Relaxed structures: Pnma NiSi(001) on P4/nmm LaOCl(001)

5 cells of NiSi(001) on 5 of LaOCl(001), with [1-10] along [110]; the film is strained by +3.9% and −4.9% in the plane and +0.8% along its normal. The learned potential PET-MAD placed the film on the substrate, for up to three pairs of terminations. DFT then relaxed up to 6 Å on each side of the interface, with the rest of the substrate held and the rest of the film rigid, and the same atoms of each slab alone.

The interface (30 Cl, 30 La, 50 Ni, 30 O and 50 Si atoms), relaxed in r2SCAN+rVV10:
190
Lattice="4.0991 4.0991 0 -12.2973 8.1982 0 0 0 48" pbc="T T F"
Cl -6.151 4.102 7.176
Cl -2.051 4.102 7.176
Cl 2.048 4.102 7.176
Cl -10.25 8.201 7.176
Cl -6.151 8.201 7.176
La 0.003 2.049 8.589
La -8.196 6.148 8.589
La -4.097 6.148 8.589
La 0.003 6.148 8.589
La -8.196 10.247 8.589
O -2.045 2.05 9.8
O -4.094 4.1 9.803
O 0.005 4.1 9.803
O -6.144 6.149 9.8
O -2.045 6.149 9.8
O -12.292 8.199 9.803
O -8.193 8.199 9.803
O -4.094 8.199 9.803
O -10.243 10.248 9.8
O -6.144 10.248 9.8
La -6.146 4.101 11.011
La -2.047 4.101 11.011
La 2.052 4.101 11.011
La -10.245 8.2 11.011
La -6.146 8.2 11.011
Cl 0 2.05 12.364
Cl -8.198 6.149 12.364
Cl -4.099 6.149 12.364
Cl 0 6.149 12.364
Cl -8.198 10.248 12.364
Cl -6.149 4.099 14.166
Cl -2.05 4.099 14.166
Cl 2.05 4.099 14.166
Cl -10.248 8.198 14.166
Cl -6.149 8.198 14.166
La 0 2.05 15.497
La -8.198 6.149 15.497
La -4.099 6.149 15.497
La 0 6.149 15.497
La -8.198 10.248 15.497
O 0 0 16.709
O -2.05 2.05 16.709
O 2.05 2.05 16.709
O -4.099 4.099 16.709
O 0 4.099 16.709
O -6.149 6.149 16.709
O -2.05 6.149 16.709
O -8.198 8.198 16.709
O -4.099 8.198 16.709
O -6.149 10.248 16.709
La -6.149 4.099 17.922
La -2.05 4.099 17.922
La 2.05 4.099 17.922
La -10.248 8.198 17.922
La -6.149 8.198 17.922
Cl 0 2.05 19.253
Cl -8.198 6.149 19.253
Cl -4.099 6.149 19.253
Cl 0 6.149 19.253
Cl -8.198 10.248 19.253
Cl -6.149 4.099 21.055
Cl -2.05 4.099 21.055
Cl 2.05 4.099 21.055
Cl -10.248 8.198 21.055
Cl -6.149 8.198 21.055
La 0.022 2.034 22.426
La -4.082 6.138 22.36
La 0.02 6.13 22.365
La -8.203 6.168 22.366
La -8.187 10.255 22.4
O -6.143 6.152 23.547
O -2.05 2.044 23.587
O -4.092 4.085 23.56
O 0.01 4.103 23.611
O -2.033 6.14 23.588
O -8.176 8.202 23.602
O -4.092 8.207 23.581
O -10.216 10.237 23.629
O -6.119 10.254 23.622
O -8.177 12.273 23.617
La -6.151 4.109 24.734
La -2.025 4.069 24.803
La 2.081 4.078 24.841
La -6.152 8.212 24.786
La -10.224 8.2 24.88
Cl -4.159 6.092 25.924
Cl -0.066 2.025 26.067
Cl -0.012 6.235 26.114
Cl -7.974 6.222 26.232
Cl -8.028 10.165 26.232
Si 2.053 3.519 28.183
Si -3.456 5.711 28.212
Si -10.038 8.31 28.306
Si -3.424 2.524 28.392
Ni -1.372 1.456 28.775
Ni -2.033 4.172 28.802
Ni -7.932 6.776 28.824
Ni -8.671 10.123 28.792
Ni -2.956 7.739 28.919
Si -4.997 8.933 29.01
Ni -5.199 6.784 29.217
Ni -4.63 4.184 29.433
Ni 0.476 4.668 29.425
Ni 1.155 1.876 29.456
Ni -6.292 10.64 29.605
Si -1.405 6.178 29.751
Si -8.114 12.149 29.787
Si -7.316 8.618 29.892
Si -6.594 5.4 30.118
Si -0.752 2.995 30.184
Si -2.921 4.321 30.949
Si -9.454 10.097 30.909
Si 2.014 5.128 30.969
Si -8.686 6.804 31.016
Si -3.848 7.541 31.001
Ni -10.642 8.23 31.542
Ni 0.902 3.282 31.638
Ni -4.871 5.644 31.612
Ni 0.007 6.539 31.551
Ni -5.695 8.984 31.559
Ni 3.346 3.658 32.203
Ni -2.433 6.106 32.228
Ni -8.157 8.621 32.203
Ni -1.587 2.835 32.284
Ni -7.328 5.276 32.273
Si 0.377 1.449 32.841
Si -0.468 4.758 32.829
Si -6.185 7.183 32.821
Si -7 10.498 32.808
Si -5.358 3.858 32.857
Si -3.211 2.586 33.778
Si 1.708 3.406 33.778
Si -4.031 5.866 33.778
Si -9.77 8.325 33.778
Si -4.851 9.145 33.778
Ni -1.257 1.194 34.376
Ni -2.077 4.474 34.376
Ni -7.816 6.933 34.376
Ni -2.897 7.753 34.376
Ni -8.636 10.212 34.376
Ni 1.203 1.602 35.045
Ni -4.535 4.061 35.045
Ni 0.384 4.881 35.045
Ni -5.355 7.341 35.045
Ni -6.175 10.62 35.045
Si -0.752 2.996 35.643
Si -6.491 5.455 35.643
Si -1.572 6.275 35.643
Si -7.311 8.735 35.643
Si -8.131 12.014 35.643
Si -2.914 4.351 36.573
Si 2.005 5.17 36.573
Si -8.652 6.81 36.573
Si -3.733 7.63 36.573
Si -9.472 10.089 36.573
Ni 0.872 3.288 37.169
Ni -4.867 5.747 37.169
Ni 0.052 6.567 37.169
Ni -10.605 8.207 37.169
Ni -5.687 9.027 37.169
Ni -1.604 2.87 37.827
Ni 3.314 3.69 37.827
Ni -7.343 5.33 37.827
Ni -2.424 6.15 37.827
Ni -8.163 8.609 37.827
Si 0.338 1.484 38.38
Si -5.401 3.943 38.38
Si -0.482 4.763 38.38
Si -6.221 7.223 38.38
Si -7.04 10.502 38.38
Si -3.222 2.58 39.414
Si 1.697 3.399 39.414
Si -4.042 5.859 39.414
Si -9.781 8.318 39.414
Si -4.862 9.138 39.414
Ni -1.306 1.185 39.89
Ni -2.126 4.465 39.89
Ni -7.865 6.924 39.89
Ni -2.946 7.744 39.89
Ni -8.685 10.203 39.89
Ni 1.115 1.59 40.548
Ni -4.623 4.05 40.548
Ni 0.295 4.87 40.548
Ni -5.443 7.329 40.548
Ni -6.263 10.608 40.548
Si -0.754 2.977 40.975
Si -6.493 5.436 40.975
Si -1.574 6.256 40.975
Si -7.312 8.716 40.975
Si -8.132 11.995 40.975

The strained slab of Pnma NiSi(001) alone (50 Ni and 50 Si atoms), relaxed in r2SCAN+rVV10:
100
Lattice="4.0991 4.0991 0 -12.2973 8.1982 0 0 0 25.92" pbc="T T F"
Si -2.645 2.465 6.5
Si -9.201 8.377 6.527
Si 1.539 3.287 6.924
Si -4.174 5.616 6.986
Si -4.864 9.117 7.136
Ni -1.186 0.915 7.224
Ni -2.127 4.517 7.17
Ni -8.693 10.423 7.174
Ni -7.744 6.818 7.28
Ni -2.95 7.485 7.285
Ni -4.37 3.522 7.584
Ni -10.922 9.441 7.683
Ni 0.354 5.019 7.777
Ni -6.175 10.896 7.751
Ni -5.383 7.217 7.961
Si -0.636 2.929 8.154
Si -7.214 8.835 8.189
Si -6.352 5.221 8.299
Si -1.596 6.159 8.514
Si -8.091 11.974 8.561
Si -2.971 4.214 9.287
Si 2.034 5.116 9.338
Si -8.621 6.798 9.349
Si -9.458 10.011 9.326
Si -3.709 7.549 9.45
Ni 0.886 3.218 9.89
Ni -5.645 8.98 9.902
Ni -4.83 5.652 9.968
Ni 0.11 6.434 9.99
Ni -10.519 8.142 10.008
Ni -1.557 2.815 10.581
Ni -7.285 5.291 10.61
Ni -2.341 6 10.647
Ni -8.082 8.564 10.601
Ni 3.384 3.611 10.653
Si 0.406 1.435 11.197
Si -5.323 3.843 11.203
Si -0.37 4.64 11.237
Si -6.129 7.168 11.197
Si -6.936 10.419 11.223
Si -3.153 2.534 12.157
Si 1.766 3.354 12.157
Si -3.972 5.813 12.157
Si -9.711 8.272 12.157
Si -4.792 9.092 12.157
Ni -1.199 1.142 12.755
Ni -2.019 4.421 12.755
Ni -7.757 6.88 12.755
Ni -2.838 7.7 12.755
Ni -8.577 10.16 12.755
Ni 1.262 1.549 13.425
Ni -4.477 4.009 13.425
Ni 0.442 4.829 13.425
Ni -5.296 7.288 13.425
Ni -6.116 10.567 13.425
Si -0.694 2.943 14.022
Si -6.432 5.403 14.022
Si -1.513 6.222 14.022
Si -7.252 8.682 14.022
Si -8.072 11.961 14.022
Si -2.855 4.298 14.953
Si 2.064 5.118 14.953
Si -8.594 6.757 14.953
Si -3.675 7.577 14.953
Si -9.413 10.037 14.953
Ni 0.931 3.235 15.549
Ni -4.808 5.695 15.549
Ni 0.111 6.514 15.549
Ni -10.547 8.154 15.549
Ni -5.628 8.974 15.549
Ni -1.546 2.818 16.207
Ni 3.373 3.638 16.207
Ni -7.285 5.277 16.207
Ni -2.366 6.097 16.207
Ni -8.104 8.557 16.207
Si 0.397 1.431 16.76
Si -5.342 3.891 16.76
Si -0.423 4.71 16.76
Si -6.162 7.17 16.76
Si -6.982 10.449 16.76
Si -3.164 2.527 17.794
Si 1.755 3.347 17.794
Si -3.983 5.806 17.794
Si -9.722 8.266 17.794
Si -4.803 9.086 17.794
Ni -1.248 1.133 18.27
Ni -2.068 4.412 18.27
Ni -7.806 6.871 18.27
Ni -2.887 7.691 18.27
Ni -8.626 10.151 18.27
Ni 1.174 1.538 18.928
Ni -4.565 3.997 18.928
Ni 0.354 4.817 18.928
Ni -5.385 7.276 18.928
Ni -6.204 10.556 18.928
Si -0.695 2.924 19.354
Si -6.434 5.384 19.354
Si -1.515 6.204 19.354
Si -7.254 8.663 19.354
Si -8.074 11.942 19.354
